Relaxed structures: Fm-3m HfC(100) on Pca21 HfO2(100)

5 cells of HfC(100) on 2 of HfO2(100), with [031] along [011]; the film is strained by −2.7% and −3.2% in the plane and +1.1% along its normal. The learned potential PET-MAD placed the film on the substrate, for up to three pairs of terminations. DFT then relaxed up to 6 Å on each side of the interface, with the rest of the substrate held and the rest of the film rigid, and the same atoms of each slab alone.

The interface (25 C, 53 Hf and 56 O atoms), relaxed in r2SCAN+rVV10:
134
Lattice="5.0147 5.0371 0 -5.0147 5.0371 0 0 0 43.2" pbc="T T F"
O 0.014 3.817 7.101
O 0.014 8.854 7.101
O -2.552 6.164 7.287
O 2.463 6.164 7.287
Hf 1.203 2.534 8.035
Hf 1.203 7.571 8.035
Hf -1.223 4.989 8.217
Hf 3.792 4.989 8.217
O -2.295 3.434 8.903
O 2.72 3.434 8.903
O 0.083 1.286 9.152
O 0.083 6.323 9.152
O 0.109 3.794 9.691
O 0.11 8.831 9.691
O -2.277 5.881 10.029
O 2.738 5.881 10.029
Hf -1.196 2.518 10.626
Hf -1.197 7.554 10.626
Hf -3.836 5.009 10.951
Hf 1.179 5.009 10.951
O -2.835 3.27 11.522
O 2.18 3.27 11.522
O -0.183 1.26 11.943
O -0.183 6.297 11.943
O -0.191 3.772 12.25
O -0.191 8.809 12.25
O -2.869 5.731 12.737
O 2.146 5.731 12.737
Hf 1.165 2.522 13.255
Hf 1.165 7.559 13.255
Hf -1.165 5.04 13.597
Hf 3.85 5.04 13.597
O -2.146 3.213 14.115
O 2.869 3.213 14.115
O 0.203 1.261 14.652
O 0.203 6.298 14.652
O 0.203 3.779 14.811
O 0.203 8.816 14.811
O -2.146 5.731 15.349
O 2.869 5.731 15.349
Hf -1.165 2.521 15.867
Hf -1.165 7.559 15.867
Hf -3.849 5.04 16.208
Hf 1.165 5.04 16.208
O -2.869 3.213 16.726
O 2.146 3.213 16.726
O -0.203 1.261 17.263
O -0.203 6.298 17.263
O -0.203 3.779 17.422
O -0.203 8.816 17.422
O -2.869 5.731 17.96
O 2.146 5.731 17.96
Hf 1.165 2.522 18.478
Hf 1.165 7.559 18.478
Hf -1.165 5.04 18.819
Hf 3.85 5.04 18.819
O -2.146 3.213 19.337
O 2.869 3.213 19.337
O 0.185 1.247 19.855
O 0.202 6.287 19.858
O 0.23 3.768 20.035
O 0.239 8.792 19.967
O -2.169 5.737 20.578
O 2.868 5.752 20.611
Hf -1.09 2.5 21.071
Hf -1.181 7.556 21.084
Hf -3.823 4.878 21.345
Hf 1.14 5.035 21.512
O 2.143 3.105 22.077
O -2.645 3.441 22.176
O -0.224 6.281 22.403
O -0.334 8.896 22.449
O 0.305 1.215 22.56
O -0.248 3.645 22.604
O 2.259 5.556 23.168
Hf 3.962 5.132 23.846
Hf 1.198 2.76 23.895
Hf -1.883 3.763 24.161
O -2.488 5.78 24.355
Hf -0.383 6.755 24.385
O -0.726 2.033 24.619
O 3.224 3.331 24.578
O 1.294 7.871 24.622
O 0.081 4.681 24.679
C 1.285 2.716 26.696
C -1.748 3.757 26.706
Hf -2.74 5.759 26.695
C -0.68 6.747 26.682
C 0.252 9.807 26.701
Hf -0.726 1.713 26.759
Hf 3.286 3.736 26.763
Hf 0.309 4.732 26.757
C 2.313 5.734 26.786
Hf 1.315 7.783 26.764
C -0.719 1.73 29.099
Hf 1.287 2.721 29.077
Hf -1.72 3.743 29.074
C 3.298 3.724 29.084
C 0.28 4.738 29.097
C -2.724 5.754 29.05
Hf 2.293 5.75 29.093
Hf -0.717 6.756 29.085
C 1.283 7.769 29.088
Hf 0.283 9.782 29.088
Hf -0.719 1.72 31.425
C 1.287 2.728 31.425
C -1.722 3.735 31.425
Hf 3.293 3.735 31.425
Hf 0.284 4.743 31.425
Hf -2.725 5.75 31.425
C 2.29 5.75 31.425
C -0.719 6.757 31.425
Hf 1.287 7.765 31.425
C 0.284 9.78 31.425
Hf 1.287 2.729 33.721
Hf -1.721 3.736 33.721
Hf 2.29 5.751 33.721
Hf -0.719 6.759 33.721
Hf 0.285 9.781 33.721
C -0.721 1.72 33.785
C 3.291 3.734 33.785
C 0.282 4.742 33.785
C -2.727 5.749 33.785
C 1.285 7.764 33.785
Hf -0.72 1.72 36.008
Hf 3.292 3.735 36.008
Hf 0.283 4.743 36.008
Hf -2.726 5.75 36.008
Hf 1.286 7.765 36.008
C 1.286 2.727 36.103
C -1.723 3.734 36.103
C 2.289 5.749 36.103
C -0.72 6.756 36.103
C 0.283 9.779 36.103

The strained slab of Fm-3m HfC(100) alone (25 C and 25 Hf atoms), relaxed in r2SCAN+rVV10:
50
Lattice="5.0147 5.0371 0 -5.0147 5.0371 0 0 0 22.4" pbc="T T F"
C 1.298 2.701 6.538
C -1.711 3.708 6.537
C 2.301 5.723 6.538
C -0.708 6.731 6.537
C 0.295 9.753 6.538
Hf -0.708 1.694 6.587
Hf 3.304 3.708 6.587
Hf 0.295 4.716 6.587
Hf -2.714 5.723 6.587
Hf 1.298 7.738 6.587
C -0.708 1.694 8.852
Hf 1.298 2.701 8.871
Hf -1.711 3.708 8.871
C 3.304 3.708 8.852
C 0.295 4.716 8.852
C -2.714 5.723 8.852
Hf 2.301 5.723 8.871
Hf -0.708 6.731 8.871
C 1.298 7.738 8.852
Hf 0.295 9.753 8.871
Hf -0.708 1.694 11.2
C 1.298 2.701 11.2
C -1.711 3.709 11.2
Hf 3.304 3.709 11.2
Hf 0.295 4.716 11.2
Hf -2.714 5.723 11.2
C 2.301 5.723 11.2
C -0.708 6.731 11.2
Hf 1.298 7.738 11.2
C 0.295 9.753 11.2
Hf 1.298 2.702 13.496
Hf -1.71 3.71 13.496
Hf 2.301 5.725 13.496
Hf -0.708 6.732 13.496
Hf 0.295 9.754 13.496
C -0.71 1.693 13.56
C 3.302 3.708 13.56
C 0.293 4.715 13.56
C -2.716 5.722 13.56
C 1.296 7.737 13.56
Hf -0.709 1.694 15.783
Hf 3.302 3.709 15.783
Hf 0.294 4.716 15.783
Hf -2.715 5.723 15.783
Hf 1.297 7.738 15.783
C 1.297 2.7 15.878
C -1.712 3.707 15.878
C 2.3 5.722 15.878
C -0.709 6.73 15.878
C 0.294 9.752 15.878
